Relaxed surfaces of Y4O6F (Cm)

Miller indices refer to the conventional cell with roughly a = 6.4 Å, b = 3.7 Å, c = 24.3 Å, beta = 97.2°. A slab's termination, or an adsorbate's site, needn't be the most stable one. Unless it was free, the lattice is the bulk crystal's, which may come from another functional.

A (31-4) slab (12 F, 72 O and 48 Y atoms), relaxed in r2SCAN with the first 50 atoms held:
132
Lattice="6.4669 0 0 1.566 24.6016 0 0 0 26.6164" pbc="T T F"
O 2.413 9.901 11.344
O 1.365 19.512 11.301
Y 6.726 9.329 11.455
Y 5.669 18.116 11.589
F 4.57 8.27 11.665
O 3.517 17.549 11.696
F 6.721 6.925 11.94
O 5.668 15.871 12.037
Y 3.516 15.304 12.143
O 2.96 0.772 12.182
Y 4.565 5.867 12.151
O 2.411 5.3 12.26
Y 2.46 24.093 12.276
O 1.353 13.907 12.433
O 6.772 23.541 12.384
O 4.563 3.589 12.606
Y 2.408 3.036 12.714
Y 5.657 12.511 12.722
O 2.457 21.83 12.731
O 0.342 1.755 12.809
O 3.505 11.943 12.829
Y 6.772 21.27 12.836
O 4.608 19.874 13.126
O 5.656 10.263 13.169
Y 3.502 9.691 13.28
Y 2.446 18.478 13.415
F 1.347 8.632 13.49
O 6.761 17.911 13.521
F 3.498 7.287 13.765
O 2.445 16.233 13.862
O 6.204 1.134 14.007
Y 1.342 6.229 13.976
Y 6.759 15.666 13.969
O 5.655 5.662 14.085
Y 5.704 24.455 14.101
O 3.549 23.903 14.209
O 4.597 14.269 14.258
O 1.339 3.95 14.431
Y 5.651 3.398 14.54
Y 2.434 12.873 14.547
O 3.585 2.117 14.634
O 5.7 22.192 14.557
O 6.749 12.305 14.654
Y 3.548 21.632 14.661
O 2.433 10.625 14.995
O 1.385 20.235 14.951
Y 6.746 10.053 15.105
Y 5.69 18.84 15.24
F 4.59 8.994 15.316
O 3.538 18.273 15.346
O 3.385 16.759 8.01
F 6.67 5.622 8.062
O 7.251 18.779 8.09
Y 5.522 17.416 8.256
O 2.721 0.073 8.515
Y 4.654 4.924 8.468
O 5.497 15.127 8.472
Y 3.403 14.679 8.616
O 2.585 4.471 8.738
O 6.828 22.75 8.702
Y 2.493 23.277 8.725
F 4.14 7.089 8.777
O 4.658 2.777 8.921
O 0.388 0.963 9.053
Y 2.543 2.248 9.125
O 3.608 11.254 9.108
O 2.538 21.124 9.096
O 1.308 13.222 9.168
Y 5.739 11.851 9.295
Y 6.899 20.581 9.267
Y 3.636 9.111 9.636
O 5.731 9.669 9.556
Y 2.396 17.819 9.657
O 4.678 18.99 9.674
F 1.799 7.662 9.929
O 6.769 17.08 9.983
Y 1.266 5.464 10.135
O 6.3 0.406 10.228
Y 6.751 14.902 10.329
O 2.465 15.554 10.253
Y 5.651 23.702 10.26
O 5.551 4.952 10.423
O 3.514 23.133 10.622
O 4.616 13.472 10.654
O 1.315 3.157 10.755
Y 2.451 12.138 10.84
Y 5.643 2.662 10.879
O 5.685 21.484 10.916
O 3.641 1.342 11.002
Y 3.564 20.859 11
O 6.762 11.556 11.123
O 5.693 16.65 15.62
F 6.803 7.72 15.665
O 2.983 1.497 15.834
Y 3.548 15.999 15.781
O 2.428 6.025 15.945
Y 4.587 6.627 15.888
Y 0.94 0.259 16.008
O 1.395 14.694 16.021
O 6.809 24.298 16.018
O 4.616 4.378 16.191
O 3.565 12.604 16.383
Y 5.723 13.23 16.391
Y 6.775 22.068 16.409
O 2.421 22.503 16.496
O 0.326 2.517 16.55
Y 2.513 3.747 16.581
O 4.419 20.695 16.705
Y 2.378 19.034 16.893
Y 3.531 10.385 16.975
O 5.699 10.991 16.979
O 6.759 18.591 17.177
Y 6.746 16.297 17.403
F 3.436 8.081 17.49
F 1.295 9.381 17.53
O 4.65 14.91 17.495
O 2.387 16.929 17.506
Y 1.331 6.848 17.595
Y 4.201 0.712 17.714
O 5.718 6.305 17.729
O 6.421 1.756 17.759
O 3.777 24.465 17.776
Y 5.718 4.081 18.027
Y 2.716 13.622 18.018
Y 3.926 22.402 18.097
O 1.394 4.751 18.155
O 3.888 2.789 18.255
O 7.038 13.299 18.272
O 5.957 22.877 18.261
O 2.707 11.542 18.659
Y 7.031 11.161 18.797
F 6.253 10.566 20.579

A (31-5) slab (12 F, 72 O and 48 Y atoms), relaxed in r2SCAN with the first 48 atoms held:
132
Lattice="6.4669 0 0 -1.6571 25.0302 0 0 0 25.9292" pbc="T T F"
O -0.767 22.75 10.958
Y 3.548 22.199 11.103
O 4.597 14.826 11.238
F 3.498 7.826 11.256
Y 1.342 6.786 11.543
O 1.385 20.827 11.494
Y 2.434 13.454 11.628
O 5.655 6.229 11.693
O 0.282 12.896 11.776
O 6.204 1.707 11.945
Y -0.777 19.456 11.884
O 3.538 18.898 12.032
Y 4.138 0.437 12.133
O 1.339 4.547 12.163
O 2.433 11.245 12.238
Y 5.651 4.004 12.312
O 0.326 24.924 12.281
Y 0.279 10.683 12.39
O 3.585 2.734 12.499
O -0.779 17.25 12.494
Y 3.536 16.692 12.642
F 4.59 9.641 12.678
O 2.477 23.244 12.752
Y 0.325 22.693 12.897
F 0.274 8.32 13.05
O 1.374 15.32 13.032
Y 4.585 7.28 13.337
O 4.629 21.321 13.288
Y -0.789 13.948 13.422
O 2.432 6.723 13.487
O 3.526 13.39 13.57
O 2.981 2.201 13.739
Y 2.467 19.95 13.678
O 0.314 19.392 13.826
Y 0.915 0.931 13.927
O 4.583 5.041 13.957
O 5.677 11.739 14.033
O 5.227 0.388 14.075
Y 2.428 4.498 14.106
Y 3.523 11.177 14.184
O 0.362 3.228 14.294
O 2.465 17.744 14.288
Y 0.313 17.186 14.436
F 1.367 10.136 14.472
O -0.746 23.738 14.546
Y 3.569 23.187 14.691
F 3.518 8.814 14.844
O 4.617 15.814 14.826
F 3.285 6.443 7.514
O 5.742 5.063 8.104
Y 1.389 5.535 8.063
O 4.079 13.886 8.122
O 0.207 11.885 8.163
O 5.986 0.701 8.333
Y 2.326 12.566 8.356
O 3.539 17.914 8.419
O 0.915 19.875 8.351
O 1.414 3.472 8.603
Y -0.824 18.562 8.6
Y 2.511 24.401 8.639
O 2.371 10.35 8.696
O 0.381 23.852 8.652
O 3.626 1.655 8.814
Y 5.77 2.92 8.771
Y 0.304 9.811 8.858
O -0.729 16.378 8.975
F 0.51 7.37 9.055
F 4.745 8.578 9.063
Y 3.665 15.795 9.12
O 2.558 22.288 9.187
Y 0.446 21.732 9.391
Y 4.577 6.252 9.518
Y -0.848 13.002 9.72
O 1.468 14.226 9.674
O 2.446 5.677 9.947
O 4.778 20.227 9.922
O 3.068 1.177 10.028
Y 2.463 18.998 9.962
O 3.544 12.299 10.135
Y -0.794 24.926 10.125
O 4.613 3.956 10.346
O 0.372 18.335 10.408
Y 2.454 3.486 10.531
Y 3.534 10.094 10.51
O 5.696 10.742 10.455
O 3.529 24.398 10.56
O 0.431 2.165 10.727
O 2.498 16.763 10.732
Y 0.361 16.149 10.827
F 1.299 9.102 10.866
Y 1.295 7.758 15.154
Y 2.546 14.433 15.202
O 1.5 21.734 15.154
O 0.413 13.861 15.277
O 5.618 7.232 15.355
O 6.22 2.707 15.536
O 3.636 19.773 15.542
Y -0.717 20.441 15.479
O 1.331 5.57 15.647
Y 4.192 1.512 15.808
O 2.041 0.896 15.862
Y 0.388 11.663 15.946
O 2.557 12.227 15.986
Y 5.682 5.028 16.13
Y 3.533 17.565 16.137
O 3.515 3.75 16.181
O -0.805 18.173 16.236
Y 0.359 23.776 16.41
O 2.48 24.116 16.49
F -0.207 9.63 16.569
O 1.198 16.41 16.568
Y -0.664 14.849 16.783
O 4.456 22.268 16.781
Y 4.395 8.162 16.954
Y 2.6 20.851 16.99
O 2.31 7.625 17.068
O 3.697 14.645 17.13
Y 0.977 2.133 17.442
O 0.501 20.314 17.39
O 3.202 3.054 17.466
Y 2.399 5.426 17.522
O -0.683 12.794 17.494
O 5.485 1.172 17.599
O 4.511 6.116 17.625
F 3.9 10.285 17.733
Y 0.66 18.232 17.822
O 2.693 18.727 17.841
O 0.595 4.169 17.854
Y 3.682 12.487 17.933
Y 3.967 24.211 18.092
O -0.466 24.58 18.217
F 2.856 12.859 19.758

A (31-4) slab (12 F, 72 O and 48 Y atoms), relaxed in r2SCAN with the first 51 atoms held:
132
Lattice="6.4669 0 0 1.566 24.6016 0 0 0 26.2448" pbc="T T F"
F 3.498 7.287 11.09
O 2.445 16.233 11.187
O 6.204 1.134 11.332
Y 1.342 6.229 11.301
Y 6.759 15.666 11.293
O 5.655 5.662 11.41
Y 5.704 24.455 11.426
O 3.549 23.903 11.534
O 4.597 14.269 11.583
O 1.339 3.95 11.756
Y 5.651 3.398 11.864
Y 2.434 12.873 11.872
O 5.7 22.192 11.881
O 3.585 2.117 11.959
O 6.749 12.305 11.979
Y 3.548 21.632 11.986
O 2.433 10.625 12.32
O 1.385 20.235 12.276
Y 6.746 10.053 12.43
F 4.59 8.994 12.641
Y 5.69 18.84 12.565
O 3.538 18.273 12.671
F 6.741 7.649 12.915
O 5.688 16.595 13.013
Y 4.585 6.59 13.126
Y 3.536 16.028 13.119
O 2.981 1.495 13.157
O 2.432 6.024 13.235
Y 0.915 0.215 13.252
O 1.374 14.631 13.408
O 6.793 24.265 13.359
O 4.583 4.312 13.582
Y 2.428 3.76 13.69
Y 5.678 13.235 13.697
O 2.477 22.554 13.707
O 0.362 2.479 13.784
O 3.526 12.667 13.804
Y 6.792 21.994 13.811
O 5.677 10.987 14.145
O 4.629 20.597 14.101
Y 3.523 10.415 14.255
Y 2.467 19.202 14.39
F 1.367 9.356 14.466
O 6.781 18.635 14.497
F 3.518 8.011 14.741
O 2.465 16.957 14.838
Y 6.78 16.39 14.944
O 6.224 1.857 14.982
Y 1.362 6.952 14.951
Y 4.159 0.577 15.077
O 5.675 6.386 15.06
O 5.903 0.388 7.677
O 5.49 4.829 7.689
Y 1.088 5.179 7.702
O 3.494 23.02 7.849
Y 5.629 23.673 7.928
O 1.193 3.192 8.123
O 3.426 1.395 8.188
O 5.599 21.404 8.234
Y 5.585 2.468 8.272
O 6.616 11.567 8.277
O 3.991 13.648 8.386
Y 2.282 12.265 8.55
Y 3.481 20.927 8.537
O 2.317 9.992 8.713
Y 6.716 9.48 8.829
F 6.838 6.915 8.898
F 4.644 8.124 8.854
O 3.691 17.678 8.973
O 1.381 19.569 9.017
Y 5.813 18.185 9.095
O 2.985 0.71 9.412
O 2.416 5.312 9.433
O 5.809 16.031 9.36
Y 2.379 24.092 9.382
Y 4.583 5.846 9.463
Y 3.727 15.459 9.512
O 6.716 23.468 9.756
O 4.542 3.535 9.938
Y 2.402 2.967 9.995
Y 5.606 12.571 9.958
O 1.363 13.747 9.981
O 0.349 1.735 10.13
O 2.459 21.908 10.091
Y 6.77 21.244 10.16
O 3.525 11.844 10.267
Y 3.484 9.654 10.547
O 5.659 10.24 10.485
O 4.622 19.897 10.481
F 1.277 8.538 10.749
Y 2.475 18.466 10.701
O 6.779 17.909 10.953
O 1.978 0.081 15.24
O 1.389 4.694 15.35
O 4.662 15.003 15.254
Y 2.475 13.545 15.537
O 5.719 22.947 15.461
O 6.803 13.025 15.604
O 3.542 2.848 15.745
Y 5.723 4.166 15.709
Y 3.547 22.418 15.676
O 2.482 11.357 15.967
O 1.468 20.98 15.953
F 4.571 9.779 16.217
O 3.581 18.878 16.227
Y 5.722 19.562 16.242
Y 6.815 10.671 16.267
F 6.645 8.397 16.61
Y 3.517 16.661 16.687
O 2.454 6.675 16.84
Y 4.519 7.352 16.816
O 5.659 17.271 16.829
Y 0.798 0.959 16.907
O 2.984 2.258 16.916
O 5.198 0.286 16.998
O 1.283 15.572 17.002
Y 2.456 4.547 17.234
Y 5.665 13.819 17.175
O 4.597 5.138 17.301
Y 6.788 22.736 17.273
O 4.625 21.181 17.362
O 2.398 23.262 17.432
O 0.628 3.14 17.461
O 3.569 13.518 17.457
Y 3.599 11.055 17.817
O 5.653 11.796 17.754
Y 2.702 19.933 17.797
O 7.054 19.357 18.085
F 1.564 10.525 18.29
Y 7.18 17.248 18.38
F 4.111 8.904 18.456
O 2.762 17.745 18.505

A (311) slab (12 F, 72 O and 48 Y atoms), relaxed in r2SCAN with the first 53 atoms held:
132
Lattice="6.4669 0 0 -1.7188 24.5512 0 0 0 26.9357" pbc="T T F"
Y 1.28 4.911 11.344
O 2.362 14.925 11.3
O 1.2 24.378 11.308
F 3.436 5.971 11.542
O 0.212 16.61 11.607
Y 2.364 17.176 11.719
F 1.285 7.322 11.787
Y 3.441 8.384 11.985
O 4.526 18.579 11.969
O 5.595 8.956 12.095
Y 0.222 19.983 12.219
O 0.301 0.506 12.256
O 2.374 20.542 12.331
O 3.443 10.642 12.403
Y 5.596 11.209 12.515
Y 2.367 1.731 12.644
O 0.223 22.259 12.644
O 4.521 2.284 12.749
Y 2.378 22.811 12.749
O 1.291 12.613 12.766
Y 3.454 14.017 13.017
O 2.37 4.002 13.064
O -0.861 14.583 13.129
O 4.444 24.035 13.137
Y 4.524 4.568 13.173
F 0.213 5.629 13.371
O 3.455 16.267 13.436
Y -0.859 16.833 13.548
F 4.529 6.979 13.616
Y 0.218 8.041 13.814
O 1.303 18.236 13.799
O 2.372 8.613 13.924
Y 3.466 19.641 14.048
O 3.544 0.164 14.085
O 0.22 10.299 14.232
O -0.849 20.2 14.16
Y 2.373 10.866 14.345
Y 5.61 1.388 14.474
O 3.467 21.917 14.473
O 1.298 1.941 14.579
O 4.535 12.27 14.595
Y -0.845 22.469 14.578
Y 0.231 13.675 14.846
O 5.614 3.659 14.893
Y 1.3 4.226 15.002
O 2.383 14.24 14.958
O 1.221 23.693 14.966
F 3.457 5.286 15.2
O 0.232 15.925 15.265
F 1.305 6.637 15.445
Y 2.384 16.491 15.377
Y 3.461 7.699 15.643
O 4.547 17.894 15.628
F 2.924 8.769 6.525
O 1.584 0.869 7.746
O 0.336 1.195 8.243
Y 3.693 9.435 8.29
O -0.638 9.786 8.432
O 2.656 21.181 8.609
O 3.704 11.587 8.758
Y 0.602 20.655 8.801
Y -0.609 11.895 9.027
Y 2.427 2.531 9.062
O 4.525 3.023 9.092
O 0.497 22.725 9.137
Y 2.526 23.393 9.141
O 6.259 0.172 9.328
O 2.402 4.675 9.439
O 1.309 13.179 9.494
O -0.944 15.212 9.453
Y 4.489 5.195 9.61
F 4.391 7.631 9.614
Y 3.413 14.533 9.556
F 0.08 6.359 9.661
O 3.426 16.901 9.768
Y -0.971 17.283 10.028
Y 0.218 8.69 10.135
O 2.378 9.296 10.106
O 1.222 19.072 10.217
O 3.55 0.761 10.316
O -0.917 20.767 10.352
Y 3.431 20.278 10.501
O 0.249 10.906 10.669
Y 2.394 11.537 10.674
Y 5.583 2.075 10.789
O 3.488 22.583 10.827
O 1.279 2.594 10.883
Y -0.8 23.192 10.863
O 4.557 13.008 10.964
O 5.597 4.331 11.236
Y 0.225 14.303 11.218
O 5.679 8.277 15.782
O 3.518 9.911 15.916
Y 0.309 19.257 15.917
O 2.398 19.903 15.932
O -1.46 24.339 15.994
O 4.445 1.722 16.324
Y 5.667 10.523 16.263
O 0.253 21.612 16.338
O 1.382 11.837 16.352
Y 2.38 0.896 16.523
Y 2.429 22.214 16.521
Y 3.474 13.289 16.686
O -0.796 13.939 16.749
O 2.176 3.343 16.786
O 4.546 23.285 16.93
Y 4.345 3.928 17.048
O 3.493 15.475 16.97
F 4.938 6.113 17.178
O 1.448 17.493 17.233
Y -0.919 16.233 17.323
Y 0.38 7.521 17.505
O 2.476 8.062 17.525
Y 3.555 18.952 17.616
O 1.952 24.024 17.731
Y 2.495 10.258 17.755
O -0.766 19.552 17.792
Y 5.499 0.771 17.938
O 4.467 11.609 17.858
O 0.361 9.671 17.993
O 3.534 21.176 18.176
Y -0.882 21.589 18.153
O 1.201 1.159 18.359
O 5.625 2.928 18.435
F 0.767 5.519 18.437
Y 0.148 13.158 18.434
O 2.225 13.58 18.533
Y 1.245 3.317 18.719
Y 2.277 15.887 18.695
O 3.96 17.256 18.851
O 0.115 15.24 18.961
F 3.253 4.074 19.117

A (31-5) slab (12 F, 72 O and 48 Y atoms), relaxed in r2SCAN with the first 49 atoms held:
132
Lattice="6.4669 0 0 -1.6571 25.0302 0 0 0 25.8257" pbc="T T F"
F 0.254 7.332 10.999
O 1.353 14.332 10.982
O 4.608 20.333 11.238
Y 4.565 6.292 11.287
O 2.411 5.735 11.437
Y -0.809 12.96 11.372
O 3.505 12.401 11.52
Y 2.446 18.962 11.628
O 2.96 1.213 11.689
O 0.294 18.404 11.775
O 4.563 4.053 11.907
Y -0.763 24.973 11.877
O 5.656 10.751 11.982
O 3.549 24.43 12.025
Y 2.408 3.51 12.056
Y 3.502 10.189 12.134
O 0.342 2.239 12.243
O 2.445 16.756 12.238
F 1.347 9.147 12.421
Y 0.292 16.198 12.385
O -0.767 22.75 12.496
Y 3.548 22.199 12.641
F 3.498 7.826 12.794
O 4.597 14.826 12.776
O 1.385 20.827 13.032
Y 1.342 6.786 13.081
O 5.655 6.229 13.231
Y 2.434 13.454 13.166
O 0.282 12.896 13.314
Y -0.777 19.456 13.422
O 6.204 1.707 13.483
O 3.538 18.898 13.569
Y 4.138 0.437 13.671
O 1.339 4.547 13.701
Y 5.651 4.004 13.85
O 2.433 11.245 13.776
O 0.326 24.924 13.819
Y 0.279 10.683 13.928
O 3.585 2.734 14.037
O -0.779 17.25 14.032
F 4.59 9.641 14.216
Y 3.536 16.692 14.179
O 2.477 23.244 14.29
Y 0.325 22.693 14.435
F 0.274 8.32 14.588
O 1.374 15.32 14.57
O 4.629 21.321 14.826
Y 4.585 7.28 14.875
Y -0.789 13.948 14.96
F 4.044 7.374 7.368
Y 4.268 5.116 7.644
O 3.341 11.408 7.84
O 2.239 4.877 7.875
Y 5.381 11.969 8.012
O 2.727 0.278 8.122
O 4.089 19.405 8.095
O 0.251 17.37 8.207
O 4.38 3.131 8.274
Y 2.379 18.099 8.366
O 3.612 23.395 8.391
Y 3.49 9.274 8.495
O 5.555 9.904 8.488
Y -0.745 24.03 8.455
O 0.17 1.345 8.551
Y 2.36 2.326 8.558
O 2.41 15.694 8.7
F 1.647 7.934 8.875
O -0.661 21.863 8.931
Y 0.323 15.392 8.957
Y 3.716 21.298 9.116
O 4.73 13.639 9.265
O 5.453 5.432 9.421
Y 1.196 5.723 9.554
O 0.378 11.971 9.61
O 1.471 19.699 9.649
Y 2.501 12.53 9.65
Y -0.821 18.563 9.731
O 6.245 0.698 9.829
Y 2.435 24.444 9.868
O 1.212 3.563 10.122
O 3.56 17.794 10.118
Y 5.566 2.906 10.166
O 2.437 10.27 10.162
Y 0.312 9.685 10.314
O 0.314 23.916 10.331
F 4.411 8.425 10.405
O 3.546 1.751 10.451
O -0.796 16.245 10.48
Y 3.511 15.701 10.644
O 2.481 22.281 10.696
Y 0.361 21.69 10.846
O 2.408 6.717 15.032
O 3.534 13.377 15.08
Y 2.486 19.984 15.194
O 2.958 2.237 15.275
O 0.325 19.395 15.317
O 4.602 5.064 15.409
Y 0.92 0.972 15.529
O 5.674 11.707 15.519
O 5.222 0.432 15.594
O 2.444 17.859 15.692
O 0.324 3.281 15.918
Y 2.476 4.559 15.859
F 1.319 10.185 15.917
Y 3.542 11.133 15.915
Y 0.352 17.114 16.073
O 4.521 15.939 16.166
Y 3.525 23.233 16.16
O -0.822 23.702 16.2
F 3.401 8.833 16.398
O 1.225 21.965 16.54
Y 1.278 7.809 16.72
Y 2.339 14.376 16.672
O 5.684 7.1 16.764
Y -0.78 20.298 16.829
O 0.244 13.789 16.879
O 3.6 19.914 17.113
Y 4.162 1.557 17.204
O -0.12 2.651 17.162
O 2.163 0.749 17.335
Y 5.681 4.977 17.293
O 1.346 5.651 17.373
Y 0.285 11.541 17.427
O 2.341 12.293 17.358
Y 3.636 17.598 17.456
O 3.837 3.698 17.616
O -0.709 18.292 17.59
O 1.907 16.269 17.692
Y 0.678 23.737 17.808
F 4.701 11.079 17.917
O 2.701 24.255 17.923
F 0.82 9.437 18.218

A (11-1) slab (8 F, 48 O and 32 Y atoms), relaxed in r2SCAN with the first 33 atoms held:
88
Lattice="3.7218 0 0 0.8067 24.1911 0 0 0 28.1148" pbc="T T F"
F 0.39 7.148 11.979
O 2.302 22.025 11.988
Y 0.381 4.703 12.155
Y 2.301 19.716 12.151
O 0.377 2.386 12.32
O 2.282 16.296 12.402
Y 2.28 14.013 12.564
O 2.261 10.592 12.814
Y 2.257 8.301 12.978
Y 4.168 22.661 13.025
F 2.249 5.855 13.154
O 4.161 20.36 13.19
O 2.401 0.621 13.433
Y 4.143 16.948 13.44
O 4.141 14.664 13.602
Y 0.401 11.244 13.852
O 0.399 8.958 14.014
O 2.157 24.014 14.101
O 0.396 4.279 14.344
O 2.3 18.444 14.409
Y 0.39 1.975 14.509
O 2.279 12.741 14.821
F 2.268 7.374 15.204
O 4.181 22.251 15.213
Y 2.26 4.929 15.381
Y 4.18 19.942 15.376
O 2.256 2.612 15.546
O 4.161 16.523 15.627
Y 4.159 14.24 15.789
O 0.418 10.818 16.04
Y 0.414 8.528 16.203
Y 2.325 22.888 16.25
F 0.405 6.081 16.38
O 2.025 0.112 7.87
O 0.259 3.704 7.851
Y 0.196 1.463 8.109
F 2.206 6.974 8.556
O 2.351 18.385 8.602
O 4.274 21.728 8.649
Y 2.14 4.429 8.825
O 2.273 12.532 9.01
Y 4.219 19.564 9.063
O 2.091 2.218 9.176
O 4.153 15.921 9.223
Y 4.138 13.732 9.494
Y 2.433 22.584 9.453
O 0.386 10.126 9.618
Y 0.379 7.974 9.752
F 0.337 5.608 9.884
Y 2.292 16.701 10.1
O 2.368 20.32 10.079
O 0.475 0.404 10.201
Y 2.247 10.875 10.505
O 2.28 14.462 10.497
O 2.242 8.549 10.817
O 3.962 23.816 10.884
O 2.233 4.078 11.113
Y 2.213 1.756 11.283
O 4.193 18.314 11.272
O 4.137 12.567 11.736
Y 2.303 17.264 16.471
O 2.316 20.588 16.486
O 0.655 0.843 16.696
O 2.297 14.906 16.845
Y 2.279 11.499 16.946
O 3.264 0.108 17.332
O 2.275 9.21 17.312
O 4.143 18.566 17.428
O 2.214 4.66 17.606
Y 2.171 2.328 17.891
O 4.141 12.905 18.092
F 0.411 7.594 18.461
Y 0.348 5.197 18.587
Y 2.404 20.267 18.642
O 2.357 22.376 18.631
O 0.321 3.058 18.785
O 2.321 16.885 18.769
Y 2.32 14.621 18.949
O 2.282 11.154 19.235
Y 2.276 8.684 19.448
Y 0.946 23.937 19.434
Y 4.189 17.548 19.485
O 1.966 0.766 19.702
F 2.271 6.361 19.847
O 4.281 19.686 19.849
Y 0.422 11.61 20.016
O 4.181 15.167 19.985
O 0.417 9.506 20.385

A (312) slab (12 F, 72 O and 48 Y atoms), relaxed in r2SCAN with the first 56 atoms held:
132
Lattice="6.4669 0 0 1.5044 24.9609 0 0 0 27.5458" pbc="T T F"
Y 6.677 14.432 11.606
O 0.301 0.537 11.657
F 1.285 7.369 11.688
O 2.362 14.987 11.76
O 3.446 22.679 11.838
Y 3.441 8.413 11.964
Y 5.601 23.222 11.984
Y 2.367 1.73 12.134
O 5.595 8.975 12.115
O 6.679 16.645 12.189
O 4.521 2.274 12.279
Y 2.364 17.201 12.342
O 3.443 10.634 12.546
O 7.667 24.414 12.46
O 2.37 3.964 12.719
Y 5.596 11.192 12.7
O 4.526 18.582 12.695
Y 4.524 4.521 12.869
Y 6.689 19.964 13.047
F 6.68 5.564 13.144
O 1.291 12.573 13.053
O 2.374 20.514 13.199
Y 3.454 13.956 13.405
O 3.544 0.062 13.456
F 4.529 6.893 13.487
O 5.606 14.512 13.559
O 6.69 22.203 13.637
Y 6.685 7.938 13.763
Y 2.378 22.746 13.783
Y 5.61 1.254 13.933
O 2.372 8.5 13.914
O 3.455 16.169 13.988
O 1.298 1.798 14.078
Y 5.608 16.726 14.141
O 6.687 10.159 14.345
O 4.444 23.938 14.26
O 5.614 3.488 14.518
Y 2.373 10.716 14.499
O 1.303 18.106 14.494
Y 1.3 4.045 14.668
Y 3.466 19.489 14.846
F 3.457 5.089 14.943
O 4.535 12.098 14.852
O 5.618 20.038 14.998
Y 6.698 13.48 15.204
F 1.305 6.417 15.286
O 1.826 24.547 15.255
O 2.383 14.036 15.358
O 3.467 21.727 15.436
Y 3.461 7.462 15.562
Y 5.622 22.271 15.582
Y 2.387 0.778 15.732
O 5.615 8.024 15.714
O 6.699 15.694 15.787
O 4.542 1.322 15.877
Y 2.384 16.25 15.94
O 5.949 21.861 7.797
Y 3.904 21.349 7.912
O 2.809 15.9 8.12
O 0.591 1.471 8.21
Y 7.278 15.202 8.286
O 3.756 23.428 8.279
Y 5.797 24.073 8.528
Y 2.371 2.858 8.647
O 4.498 3.331 8.649
O 7.037 17.419 8.597
O 6.244 0.345 8.682
Y 2.641 17.926 8.913
O 2.403 4.938 9.117
O 4.463 19.503 9.103
Y 4.512 5.502 9.38
F 6.621 6.525 9.404
O 1.642 13.645 9.524
O 2.431 21.366 9.48
O 3.572 1.036 9.616
Y 6.787 20.847 9.576
F 4.56 7.856 9.715
O 5.753 15.366 9.806
Y 3.574 14.713 10.025
O 6.793 23.081 10.096
Y 2.473 23.748 10.101
Y 5.639 2.256 10.201
Y 6.681 8.915 10.278
O 2.282 9.485 10.368
Y 5.763 17.577 10.448
O 1.326 2.808 10.506
O 3.617 17.012 10.493
O 4.55 24.929 10.514
O 6.601 11.049 10.723
O 1.399 19.021 10.807
O 5.608 4.452 10.897
Y 1.29 5.08 11.031
Y 2.218 11.599 10.998
F 3.474 6.059 11.317
O 4.387 13.131 11.365
Y 3.486 20.365 11.353
O 5.618 20.984 11.358
O 4.535 17.522 15.978
O 3.48 9.608 16.056
O 7.737 23.468 16.127
O 2.378 3.052 16.315
Y 5.571 10.387 16.263
O 1.401 11.528 16.444
Y 4.511 3.592 16.577
Y 6.838 19.109 16.674
F 6.662 4.64 16.798
O 2.5 19.626 16.784
Y 3.533 13.139 17.028
O 5.569 13.65 17.062
O 5.081 24.107 17.1
F 4.406 5.919 17.177
O 6.839 21.325 17.181
Y 2.486 21.704 17.314
Y 5.631 0.402 17.439
O 2.227 7.6 17.428
Y 6.521 7.074 17.517
Y 5.435 15.996 17.477
O 1.238 0.995 17.631
O 3.333 15.223 17.616
O 4.24 23.058 17.69
Y 2.228 9.888 17.838
O 6.517 9.379 18.042
O 6.853 17.485 17.977
O 5.571 2.513 18.136
Y 1.214 3.101 18.149
O 4.119 11.055 18.27
F 3.179 4.184 18.74
F 1.102 5.643 19.102
Y 3.179 6.664 19.078
O 5.2 7.374 19.258
Y 4.969 9.504 19.575
O 2.972 8.802 19.743
